Relaxed structures: Pm-3m Fe4N(110) on Pnma YAlO3(001)

2 cells of Fe4N(110) on 1 of YAlO3(001), with [1-10] along [100]; the film is strained by −0.9% and −2.9% in the plane and +2.1% along its normal. The learned potential PET-MAD placed the film on the substrate, for up to three pairs of terminations. DFT then relaxed up to 6 Å on each side of the interface, with the rest of the substrate held and the rest of the film rigid, and the same atoms of each slab alone.

The interface (14 Al, 40 Fe, 10 N, 42 O and 14 Y atoms), relaxed in r2SCAN+rVV10:
120
Lattice="5.3082 0 0 0 7.3587 0 0 0 44.8" pbc="T T F"
O 1.717 0.129 6.791
O 1.718 3.551 6.789
O 0.017 5.519 7.331
Y 2.765 1.843 7.627
Y 2.428 5.521 7.597
O 5.098 1.84 7.824
Al 0.158 3.725 7.753
Al 0.158 7.313 7.754
O 3.788 3.954 8.716
O 3.788 7.083 8.718
O 1.081 3.957 9.307
O 1.083 7.078 9.306
O 2.512 1.839 9.839
Y 5.016 5.519 10.185
Al 2.664 0.001 10.271
Y 0.253 1.84 10.325
Al 2.664 3.677 10.271
O 2.791 5.518 10.696
O 4.205 0.337 11.343
O 4.205 3.342 11.342
O 1.565 0.328 11.813
O 1.565 3.351 11.813
O 0.111 5.519 12.428
Y 2.93 1.84 12.797
Al 0 0 12.857
Al 0 3.679 12.857
Y 2.378 5.519 12.918
O 5.197 1.84 13.287
O 3.752 4.001 13.924
O 3.752 7.037 13.924
O 1.098 4.001 14.375
O 1.098 7.037 14.375
O 2.543 1.84 15.012
Al 2.654 0 15.441
Al 2.654 3.679 15.441
Y 5.032 5.519 15.381
Y 0.276 1.84 15.502
O 2.765 5.519 15.871
O 4.21 0.322 16.508
O 4.21 3.357 16.508
O 1.556 0.322 16.959
O 1.556 3.357 16.959
O 0.111 5.519 17.596
Al 0 0 18.026
Y 2.93 1.84 17.965
Al 0 3.679 18.026
Y 2.378 5.519 18.086
O 5.197 1.84 18.455
O 3.739 4.002 19.057
O 3.739 7.036 19.057
O 1.105 3.983 19.562
O 1.105 7.055 19.562
O 2.539 1.84 20.218
Y 5.023 5.519 20.518
Al 2.671 3.682 20.619
Al 2.671 7.356 20.619
Y 0.288 1.84 20.677
O 2.754 5.519 21.032
O 4.281 0.203 21.537
O 4.282 3.476 21.537
O 1.635 0.28 22.256
O 1.635 3.4 22.256
O 0.207 5.519 22.868
Al 5.247 0.033 23.048
Al 5.248 3.646 23.049
Y 2.474 5.519 23.285
O 5.164 1.839 23.367
Y 2.836 1.84 23.471
O 3.785 3.872 24.167
O 3.786 7.167 24.167
N 1.843 1.84 25.679
N 1.768 5.52 25.694
Fe 1.58 3.685 25.892
Fe 1.581 7.354 25.893
Fe 4.335 3.741 25.974
Fe 4.335 7.298 25.975
Fe 0.453 1.841 27.07
Fe 3.111 1.841 27.125
Fe 0.435 5.519 27.097
Fe 3.062 5.518 27.169
Fe 1.822 0.01 28.5
Fe 4.481 0.001 28.536
N 4.468 1.84 28.508
Fe 1.821 3.67 28.501
Fe 4.48 3.679 28.538
N 4.45 5.519 28.527
Fe 0.52 1.839 29.868
Fe 3.171 1.84 29.905
Fe 0.505 5.52 29.881
Fe 3.156 5.52 29.912
Fe 1.822 0 31.267
Fe 4.476 0 31.267
N 1.822 1.84 31.267
Fe 1.822 3.679 31.267
Fe 4.476 3.679 31.267
N 1.822 5.519 31.267
Fe 0.495 1.84 32.636
Fe 3.149 1.84 32.636
Fe 0.495 5.519 32.636
Fe 3.149 5.519 32.636
Fe 1.822 0 34.004
Fe 4.476 0 34.004
N 4.476 1.84 34.004
Fe 1.822 3.679 34.004
Fe 4.476 3.679 34.004
N 4.476 5.519 34.004
Fe 0.495 1.84 35.372
Fe 3.149 1.84 35.372
Fe 0.495 5.519 35.372
Fe 3.149 5.519 35.372
Fe 1.822 0 36.74
Fe 4.476 0 36.74
N 1.822 1.84 36.74
Fe 1.822 3.679 36.74
Fe 4.476 3.679 36.74
N 1.822 5.519 36.74
Fe 0.495 1.84 38.108
Fe 3.149 1.84 38.108
Fe 0.495 5.519 38.108
Fe 3.149 5.519 38.108

The strained slab of Pm-3m Fe4N(110) alone (40 Fe and 10 N atoms), relaxed in r2SCAN+rVV10:
50
Lattice="5.3082 0 0 0 7.3587 0 0 0 25.6" pbc="T T F"
Fe 2.291 0.002 6.621
N 2.086 1.842 6.564
Fe 2.291 3.682 6.621
N 2.086 5.521 6.564
Fe 4.88 0.002 7.002
Fe 4.88 3.682 7.002
Fe 3.45 1.842 7.923
Fe 3.45 5.521 7.923
Fe 0.847 1.842 8.01
Fe 0.847 5.521 8.01
Fe 2.094 0.002 9.325
Fe 2.094 3.682 9.325
Fe 4.736 0.002 9.386
N 4.755 1.842 9.373
Fe 4.736 3.682 9.386
N 4.755 5.521 9.373
Fe 3.391 1.842 10.713
Fe 3.391 5.521 10.713
Fe 0.749 1.842 10.759
Fe 0.749 5.521 10.759
Fe 2.093 0.002 12.116
Fe 4.747 0.002 12.116
N 2.093 1.842 12.116
Fe 2.093 3.682 12.116
Fe 4.747 3.682 12.116
N 2.093 5.521 12.116
Fe 0.766 1.842 13.484
Fe 3.42 1.842 13.484
Fe 0.766 5.521 13.484
Fe 3.42 5.521 13.484
Fe 2.093 0.002 14.852
Fe 4.747 0.002 14.852
N 4.747 1.842 14.852
Fe 2.093 3.682 14.852
Fe 4.747 3.682 14.852
N 4.747 5.521 14.852
Fe 0.766 1.842 16.22
Fe 3.42 1.842 16.22
Fe 0.766 5.521 16.22
Fe 3.42 5.521 16.22
Fe 2.093 0.002 17.588
Fe 4.747 0.002 17.588
N 2.093 1.842 17.588
Fe 2.093 3.682 17.588
Fe 4.747 3.682 17.588
N 2.093 5.521 17.588
Fe 0.766 1.842 18.957
Fe 3.42 1.842 18.957
Fe 0.766 5.521 18.957
Fe 3.42 5.521 18.957

The interface (14 Al, 40 Fe, 10 N, 42 O and 14 Y atoms), relaxed in r2SCAN+rVV10:
120
Lattice="5.3082 0 0 0 7.3587 0 0 0 44.8" pbc="T T F"
O 1.717 0.129 6.794
O 1.718 3.551 6.792
O 0.017 5.519 7.334
Y 2.765 1.843 7.629
Y 2.428 5.521 7.6
O 5.098 1.84 7.826
Al 0.158 3.725 7.756
Al 0.158 7.313 7.757
O 3.788 3.954 8.719
O 3.788 7.083 8.721
O 1.081 3.957 9.31
O 1.083 7.078 9.308
O 2.512 1.839 9.841
Y 5.016 5.519 10.187
Al 2.664 0.001 10.273
Y 0.253 1.84 10.328
Al 2.664 3.677 10.274
O 2.791 5.518 10.699
O 4.205 0.337 11.345
O 4.205 3.342 11.345
O 1.565 0.328 11.816
O 1.565 3.351 11.816
O 0.111 5.519 12.431
Y 2.93 1.84 12.799
Al 0 0 12.86
Al 0 3.679 12.86
Y 2.378 5.519 12.921
O 5.197 1.84 13.289
O 3.752 4.001 13.926
O 3.752 7.037 13.926
O 1.098 4.001 14.378
O 1.098 7.037 14.378
O 2.543 1.84 15.015
Al 2.654 0 15.444
Al 2.654 3.679 15.444
Y 5.032 5.519 15.383
Y 0.276 1.84 15.505
O 2.765 5.519 15.873
O 4.21 0.322 16.51
O 4.21 3.357 16.51
O 1.556 0.322 16.962
O 1.556 3.357 16.962
O 0.111 5.519 17.599
Al 0 0 18.028
Y 2.93 1.84 17.967
Al 0 3.679 18.028
Y 2.378 5.519 18.089
O 5.197 1.84 18.457
O 3.743 4.004 19.068
O 3.743 7.034 19.068
O 1.106 3.986 19.561
O 1.106 7.052 19.561
O 2.549 1.84 20.202
Y 5.024 5.519 20.518
Al 2.677 0.005 20.617
Al 2.677 3.675 20.617
Y 0.294 1.84 20.685
O 2.758 5.519 21.027
O 4.275 0.22 21.576
O 4.275 3.46 21.576
O 1.646 0.295 22.22
O 1.646 3.384 22.22
O 0.192 5.519 22.814
Al 5.295 0.028 23.076
Al 5.295 3.652 23.076
Y 2.444 5.519 23.241
Y 2.882 1.84 23.419
O 5.172 1.84 23.374
O 3.787 3.904 24.216
O 3.787 7.134 24.216
Fe 5.083 3.795 25.741
Fe 5.083 7.243 25.741
Fe 2.691 3.782 25.825
Fe 2.691 7.257 25.825
Fe 1.18 1.84 26.919
Fe 3.863 1.84 27.021
N 1.206 3.682 26.957
N 1.206 7.356 26.957
Fe 1.198 5.519 27.105
Fe 3.851 5.519 27.222
Fe 5.201 0.047 28.408
Fe 2.483 0.071 28.438
Fe 2.483 3.608 28.438
Fe 5.201 3.632 28.408
N 3.862 0.002 29.786
Fe 1.187 1.84 29.804
Fe 3.861 1.84 29.816
N 3.862 3.678 29.786
Fe 1.193 5.519 29.782
Fe 3.836 5.519 29.805
Fe 2.538 0 31.166
Fe 5.192 0 31.166
Fe 2.538 3.679 31.166
Fe 5.192 3.679 31.166
N 1.211 0 32.534
Fe 1.211 1.84 32.534
Fe 3.865 1.84 32.534
N 1.211 3.679 32.534
Fe 1.211 5.519 32.534
Fe 3.865 5.519 32.534
Fe 2.538 0 33.902
Fe 5.192 0 33.902
Fe 2.538 3.679 33.902
Fe 5.192 3.679 33.902
N 3.865 0 35.27
Fe 1.211 1.84 35.27
Fe 3.865 1.84 35.27
N 3.865 3.679 35.27
Fe 1.211 5.519 35.27
Fe 3.865 5.519 35.27
Fe 2.538 0 36.638
Fe 5.192 0 36.638
Fe 2.538 3.679 36.638
Fe 5.192 3.679 36.638
N 1.211 0 38.007
Fe 1.211 1.84 38.007
Fe 3.865 1.84 38.007
N 1.211 3.679 38.007
Fe 1.211 5.519 38.007
Fe 3.865 5.519 38.007

The strained slab of Pm-3m Fe4N(110) alone (40 Fe and 10 N atoms), relaxed in r2SCAN+rVV10:
50
Lattice="5.3082 0 0 0 7.3587 0 0 0 25.6" pbc="T T F"
Fe 2.447 0.002 6.699
Fe 4.758 0.004 6.697
Fe 2.447 3.681 6.699
Fe 4.758 3.683 6.697
N 0.948 0.003 7.901
N 0.948 3.682 7.901
Fe 0.947 1.843 8.01
Fe 3.603 1.842 7.982
Fe 0.947 5.522 8.01
Fe 3.603 5.522 7.982
Fe 2.26 0.003 9.363
Fe 4.944 0.003 9.363
Fe 2.26 3.682 9.363
Fe 4.944 3.683 9.363
N 3.602 0.003 10.734
Fe 0.948 1.843 10.74
Fe 3.603 1.843 10.738
N 3.602 3.682 10.734
Fe 0.948 5.522 10.74
Fe 3.603 5.522 10.738
Fe 2.275 0.003 12.116
Fe 4.929 0.003 12.116
Fe 2.275 3.682 12.116
Fe 4.929 3.682 12.116
N 0.948 0.003 13.484
Fe 0.948 1.843 13.484
Fe 3.602 1.843 13.484
N 0.948 3.682 13.484
Fe 0.948 5.522 13.484
Fe 3.602 5.522 13.484
Fe 2.275 0.003 14.852
Fe 4.929 0.003 14.852
Fe 2.275 3.682 14.852
Fe 4.929 3.682 14.852
N 3.602 0.003 16.22
Fe 0.948 1.843 16.22
Fe 3.602 1.843 16.22
N 3.602 3.682 16.22
Fe 0.948 5.522 16.22
Fe 3.602 5.522 16.22
Fe 2.275 0.003 17.588
Fe 4.929 0.003 17.588
Fe 2.275 3.682 17.588
Fe 4.929 3.682 17.588
N 0.948 0.003 18.957
Fe 0.948 1.843 18.957
Fe 3.602 1.843 18.957
N 0.948 3.682 18.957
Fe 0.948 5.522 18.957
Fe 3.602 5.522 18.957

The interface (14 Al, 40 Fe, 10 N, 42 O and 14 Y atoms), relaxed in r2SCAN+rVV10:
120
Lattice="5.3082 0 0 0 7.3587 0 0 0 44.8" pbc="T T F"
O 3.392 0.106 6.653
O 1.704 3.605 6.741
O 0.145 5.619 7.253
Y 2.761 1.975 7.639
Y 2.457 5.644 7.581
Al 0.192 3.791 7.725
Al 4.95 7.308 7.681
O 5.194 1.831 7.847
O 3.8 3.99 8.611
O 3.868 6.945 9.036
O 1.193 7.127 9.067
O 1.087 3.94 9.307
O 2.57 1.857 9.867
Y 5.096 5.529 10.243
Y 0.251 1.824 10.295
Al 2.662 3.687 10.309
Al 2.661 7.352 10.314
O 2.75 5.495 10.756
O 4.232 3.365 11.335
O 4.185 0.361 11.434
O 1.52 0.319 11.779
O 1.568 3.343 11.843
O 0.111 5.519 12.461
Y 2.93 1.84 12.829
Al 0 0 12.89
Al 0 3.679 12.89
Y 2.378 5.519 12.951
O 5.197 1.84 13.319
O 3.752 4.001 13.956
O 3.752 7.037 13.956
O 1.098 4.001 14.408
O 1.098 7.037 14.408
O 2.543 1.84 15.045
Y 5.032 5.519 15.413
Al 2.654 0 15.474
Y 0.276 1.84 15.535
Al 2.654 3.679 15.474
O 2.765 5.519 15.903
O 4.21 0.322 16.54
O 4.21 3.357 16.54
O 1.556 0.322 16.992
O 1.556 3.357 16.992
O 0.111 5.519 17.629
Y 2.93 1.84 17.997
Al 0 0 18.058
Al 0 3.679 18.058
Y 2.378 5.519 18.119
O 5.197 1.84 18.488
O 3.745 4.016 19.11
O 3.765 7.036 19.149
O 1.091 3.986 19.602
O 1.102 7.027 19.559
O 2.564 1.855 20.197
Al 2.655 0.007 20.642
Al 2.665 3.669 20.645
Y 5.026 5.516 20.592
Y 0.256 1.828 20.707
O 2.736 5.51 21.089
O 4.254 3.434 21.635
O 4.163 0.225 21.799
O 1.543 0.4 22.038
O 1.61 3.361 22.264
O 0.157 5.521 22.886
Al 0.155 0.046 23.146
Al 5.251 3.624 23.164
Y 2.452 5.415 23.315
Y 2.836 1.801 23.428
O 5.138 1.804 23.52
O 3.749 3.843 24.257
O 1.538 7.234 24.447
Fe 0.24 3.689 25.844
Fe 2.611 3.716 25.94
Fe 0.24 7.257 25.922
Fe 2.645 7.265 25.994
N 4.121 7.306 27.148
Fe 1.457 1.806 27.214
Fe 4.119 1.794 27.225
N 4.116 3.634 27.179
Fe 1.446 5.466 27.299
Fe 4.123 5.47 27.349
Fe 2.845 0 28.633
Fe 0.139 3.598 28.593
Fe 2.826 3.595 28.625
Fe 0.144 7.347 28.595
Fe 1.479 1.804 30
Fe 4.144 1.811 30.009
N 1.475 3.645 29.978
Fe 1.486 5.487 29.986
Fe 4.142 5.478 29.997
N 1.477 7.326 29.985
Fe 0.151 3.654 31.363
Fe 2.805 3.654 31.363
Fe 0.151 7.333 31.363
Fe 2.805 7.333 31.363
Fe 1.478 1.814 32.731
Fe 4.132 1.814 32.731
N 4.132 3.654 32.731
Fe 1.478 5.493 32.731
Fe 4.132 5.493 32.731
N 4.132 7.333 32.731
Fe 0.151 3.654 34.099
Fe 2.805 3.654 34.099
Fe 0.151 7.333 34.099
Fe 2.805 7.333 34.099
Fe 1.478 1.814 35.467
Fe 4.132 1.814 35.467
N 1.478 3.654 35.467
Fe 1.478 5.493 35.467
Fe 4.132 5.493 35.467
N 1.478 7.333 35.467
Fe 0.151 3.654 36.835
Fe 2.805 3.654 36.835
Fe 0.151 7.333 36.835
Fe 2.805 7.333 36.835
Fe 1.478 1.814 38.203
Fe 4.132 1.814 38.203
N 4.132 3.654 38.203
Fe 1.478 5.493 38.203
Fe 4.132 5.493 38.203
N 4.132 7.333 38.203
